Relaxed structures from a DFT study of Ir(cyclo[C(CH2)CHCHCHCH]) adsorbed on Ir(211)

They can include metastable forms and reference structures, such as a clean host or a free molecule. Learned potentials proposed many of the starting structures, and made any amorphous part.

A slab (C6H6Ir73), relaxed in rev-vdW-DF2 with the first 36 atoms held:
85
Lattice="10.5678 0 0 -2.1136 10.3543 0 0 0 25" pbc="T T F"
Ir 9.511 0.863 6
Ir 7.397 2.589 6
Ir 5.284 4.314 6
Ir 3.17 6.04 6
Ir 1.057 7.766 6
Ir -1.057 9.492 6
Ir 3.523 0 6.788
Ir 1.409 1.726 6.788
Ir -0.705 3.451 6.788
Ir 7.75 5.177 6.788
Ir 5.636 6.903 6.788
Ir 3.523 8.629 6.788
Ir 5.988 0.863 7.575
Ir 3.875 2.589 7.575
Ir 1.761 4.314 7.575
Ir -0.352 6.04 7.575
Ir 8.102 7.766 7.575
Ir 5.988 9.492 7.575
Ir 0 0 8.363
Ir 8.454 1.726 8.363
Ir 6.341 3.451 8.363
Ir 4.227 5.177 8.363
Ir 2.114 6.903 8.363
Ir 0 8.629 8.363
Ir 2.466 0.863 9.151
Ir 0.352 2.589 9.151
Ir 8.806 4.314 9.151
Ir 6.693 6.04 9.151
Ir 4.579 7.766 9.151
Ir 2.466 9.492 9.151
Ir 7.045 0 9.938
Ir 4.932 1.726 9.938
Ir 2.818 3.451 9.938
Ir 0.705 5.177 9.938
Ir -1.409 6.903 9.938
Ir 7.045 8.629 9.938
Ir 9.494 0.847 10.727
Ir 7.386 2.574 10.712
Ir 5.272 4.294 10.727
Ir 3.153 6.024 10.718
Ir 1.042 7.747 10.727
Ir -1.069 9.471 10.717
Ir 1.394 1.703 11.457
Ir 9.84 3.437 11.484
Ir 7.74 5.151 11.484
Ir 5.617 6.884 11.457
Ir 3.505 8.612 11.452
Ir 1.397 10.333 11.452
Ir 5.983 0.856 12.233
Ir 3.871 2.593 12.253
Ir 1.749 4.344 12.281
Ir -0.358 6.033 12.284
Ir 8.133 7.759 12.281
Ir 5.994 9.488 12.253
Ir 8.502 1.713 13.123
Ir 6.318 3.495 13.123
Ir 4.214 5.182 13.125
Ir 2.122 6.915 13.145
Ir 0.01 8.639 13.145
Ir -2.106 10.342 13.125
Ir 2.466 0.838 13.778
Ir 0.398 2.542 13.772
Ir 6.638 6.076 13.772
Ir 4.555 7.761 13.778
Ir 2.46 9.485 13.777
Ir 8.763 4.261 14.005
Ir 4.889 1.684 14.542
Ir 2.805 3.353 14.499
Ir 6.951 8.596 14.499
Ir 4.9 10.305 14.542
Ir 0.69 5.089 14.554
Ir 9.075 6.871 14.554
Ir 7.262 2.423 15.254
C 8.972 4.517 16.273
C -0.103 4.466 16.441
C 8.622 5.969 16.441
C 0.405 5.804 16.619
C -0.737 6.736 16.618
C 8.1 3.448 16.837
H 0.378 3.57 16.836
H 7.647 6.261 16.835
H 1.364 6.053 17.074
H -0.685 7.724 17.074
H 8.656 2.69 17.416
H 7.247 3.84 17.418

A slab (C6H6Ir73), relaxed in rev-vdW-DF2 with the first 36 atoms held:
85
Lattice="10.5678 0 0 -2.1136 10.3543 0 0 0 25" pbc="T T F"
Ir 9.511 0.863 6
Ir 7.397 2.589 6
Ir 5.284 4.314 6
Ir 3.17 6.04 6
Ir 1.057 7.766 6
Ir -1.057 9.492 6
Ir 3.523 0 6.788
Ir 1.409 1.726 6.788
Ir -0.705 3.451 6.788
Ir 7.75 5.177 6.788
Ir 5.636 6.903 6.788
Ir 3.523 8.629 6.788
Ir 5.988 0.863 7.575
Ir 3.875 2.589 7.575
Ir 1.761 4.314 7.575
Ir -0.352 6.04 7.575
Ir 8.102 7.766 7.575
Ir 5.988 9.492 7.575
Ir 0 0 8.363
Ir 8.454 1.726 8.363
Ir 6.341 3.451 8.363
Ir 4.227 5.177 8.363
Ir 2.114 6.903 8.363
Ir 0 8.629 8.363
Ir 2.466 0.863 9.151
Ir 0.352 2.589 9.151
Ir 8.806 4.314 9.151
Ir 6.693 6.04 9.151
Ir 4.579 7.766 9.151
Ir 2.466 9.492 9.151
Ir 7.045 0 9.938
Ir 4.932 1.726 9.938
Ir 2.818 3.451 9.938
Ir 0.705 5.177 9.938
Ir -1.409 6.903 9.938
Ir 7.045 8.629 9.938
Ir 9.498 0.844 10.712
Ir 7.387 2.571 10.725
Ir 5.266 4.303 10.714
Ir 3.158 6.022 10.716
Ir 1.049 7.747 10.72
Ir -1.073 9.475 10.715
Ir 1.385 1.707 11.469
Ir 9.834 3.44 11.485
Ir 7.744 5.149 11.489
Ir 5.624 6.881 11.456
Ir 3.507 8.601 11.459
Ir 1.398 10.329 11.458
Ir 5.988 9.479 12.234
Ir 5.99 0.863 12.253
Ir 3.871 2.606 12.259
Ir 1.736 4.329 12.286
Ir -0.337 6.039 12.28
Ir 8.114 7.756 12.273
Ir 8.425 1.765 13.097
Ir 6.326 3.454 13.114
Ir 4.222 5.186 13.147
Ir 0.003 8.618 13.113
Ir -2.061 10.329 13.143
Ir 2.108 6.917 13.153
Ir 2.497 0.834 13.79
Ir 0.359 2.53 13.809
Ir 6.644 6.051 13.766
Ir 4.572 7.764 13.784
Ir 2.474 9.484 13.782
Ir 8.765 4.329 13.883
Ir 4.886 1.655 14.503
Ir 2.806 3.346 14.498
Ir 9.081 6.876 14.544
Ir 6.999 8.621 14.541
Ir 4.907 10.322 14.532
Ir 0.719 5.095 14.583
Ir 9.376 0.792 15.257
C 8.509 4.405 16.095
H 7.498 4.047 16.309
C 9.648 3.583 16.447
C 8.88 5.845 16.366
C 0.244 4.461 16.584
C -0.225 5.838 16.564
C 9.612 2.175 16.823
H 8.244 6.425 17.045
H 0.317 6.661 17.026
H 1.137 4.137 17.123
H -0.057 1.865 17.381
H 8.686 1.929 17.378

A slab (C6H6Ir73), relaxed in rev-vdW-DF2 with the first 36 atoms held:
85
Lattice="10.5678 0 0 -2.1136 10.3543 0 0 0 25" pbc="T T F"
Ir 9.511 0.863 6
Ir 7.397 2.589 6
Ir 5.284 4.314 6
Ir 3.17 6.04 6
Ir 1.057 7.766 6
Ir -1.057 9.492 6
Ir 3.523 0 6.788
Ir 1.409 1.726 6.788
Ir -0.705 3.451 6.788
Ir 7.75 5.177 6.788
Ir 5.636 6.903 6.788
Ir 3.523 8.629 6.788
Ir 5.988 0.863 7.575
Ir 3.875 2.589 7.575
Ir 1.761 4.314 7.575
Ir -0.352 6.04 7.575
Ir 8.102 7.766 7.575
Ir 5.988 9.492 7.575
Ir 0 0 8.363
Ir 8.454 1.726 8.363
Ir 6.341 3.451 8.363
Ir 4.227 5.177 8.363
Ir 2.114 6.903 8.363
Ir 0 8.629 8.363
Ir 2.466 0.863 9.151
Ir 0.352 2.589 9.151
Ir 8.806 4.314 9.151
Ir 6.693 6.04 9.151
Ir 4.579 7.766 9.151
Ir 2.466 9.492 9.151
Ir 7.045 0 9.938
Ir 4.932 1.726 9.938
Ir 2.818 3.451 9.938
Ir 0.705 5.177 9.938
Ir -1.409 6.903 9.938
Ir 7.045 8.629 9.938
Ir 9.496 0.85 10.716
Ir 7.386 2.578 10.711
Ir 5.276 4.289 10.713
Ir 3.153 6.018 10.716
Ir 1.034 7.75 10.715
Ir -1.078 9.478 10.695
Ir 1.391 1.708 11.466
Ir 9.843 3.433 11.461
Ir 7.741 5.156 11.463
Ir 5.62 6.874 11.458
Ir 3.497 8.61 11.469
Ir 1.389 10.324 11.477
Ir 5.989 0.866 12.252
Ir 3.885 2.598 12.269
Ir 1.765 4.322 12.278
Ir -0.335 6.017 12.272
Ir 8.119 7.765 12.261
Ir 5.999 9.509 12.254
Ir 4.222 5.172 13.107
Ir 2.162 6.897 13.09
Ir -2.11 10.352 13.124
Ir 8.46 1.727 13.154
Ir 6.346 3.456 13.153
Ir -0.015 8.658 13.152
Ir 2.455 0.875 13.796
Ir 0.335 2.582 13.775
Ir 8.784 4.305 13.784
Ir 6.678 6.029 13.781
Ir 4.608 7.756 13.778
Ir 2.454 9.455 13.867
Ir 4.891 1.639 14.5
Ir 2.768 3.37 14.549
Ir 9.092 6.887 14.513
Ir 6.989 8.565 14.503
Ir 4.878 10.274 14.5
Ir 0.666 5.132 14.629
Ir 0.955 7.691 15.31
C 2.944 4.101 16.517
C 2.037 5.246 16.505
H 3.527 6.957 16.493
C 2.483 6.665 16.605
H 3.99 4.36 16.724
C 0.608 5.249 16.78
H 2.596 3.264 17.141
H 0.077 4.399 17.215
C 0.277 6.654 17.173
C 1.495 7.413 17.335
H -0.681 6.926 17.616
H 1.647 8.324 17.913
